Relaxed surfaces of Ba4Pt (P2/m)

Miller indices refer to the conventional cell with roughly a = 7.5 Å, b = 4.6 Å, c = 7.7 Å, beta = 90.4°. A slab's termination, or an adsorbate's site, needn't be the most stable one. Unless it was free, the lattice is the bulk crystal's, which may come from another functional.

A (100) slab (8 Ba and 2 Pt atoms, net moment 0.7 μB), relaxed in r2SCAN+rVV10:
10
Lattice="4.6775 0 0 0 7.5167 0 0 0 27.0912" pbc="T T F"
Ba 0 4.74 7.982
Ba 2.339 0.865 8.213
Pt 0 7.126 9.837
Ba 2.339 5.875 11.512
Ba 0 2.02 11.746
Ba 0 6.406 15.345
Ba 2.339 2.551 15.579
Pt 0 1.3 17.254
Ba 2.339 0.044 18.878
Ba 0 3.686 19.109

A (101) slab (12 Ba and 3 Pt atoms, net moment 0.7 μB), relaxed in r2SCAN+rVV10:
15
Lattice="4.6775 0 0 0 11.2435 0 0 0 29.9" pbc="T T F"
Ba 2.339 11.187 7.789
Ba 0 3.141 9.728
Pt 0 0.042 9.81
Ba 0 8.197 10.056
Ba 2.339 0.182 11.918
Ba 2.339 5.462 12.879
Ba 0 8.677 14.792
Pt 0 5.61 14.95
Ba 0 2.543 15.108
Ba 2.339 5.759 17.021
Ba 2.339 11.038 17.982
Ba 0 3.024 19.844
Pt 0 11.179 20.09
Ba 0 8.08 20.172
Ba 2.339 0.034 22.111
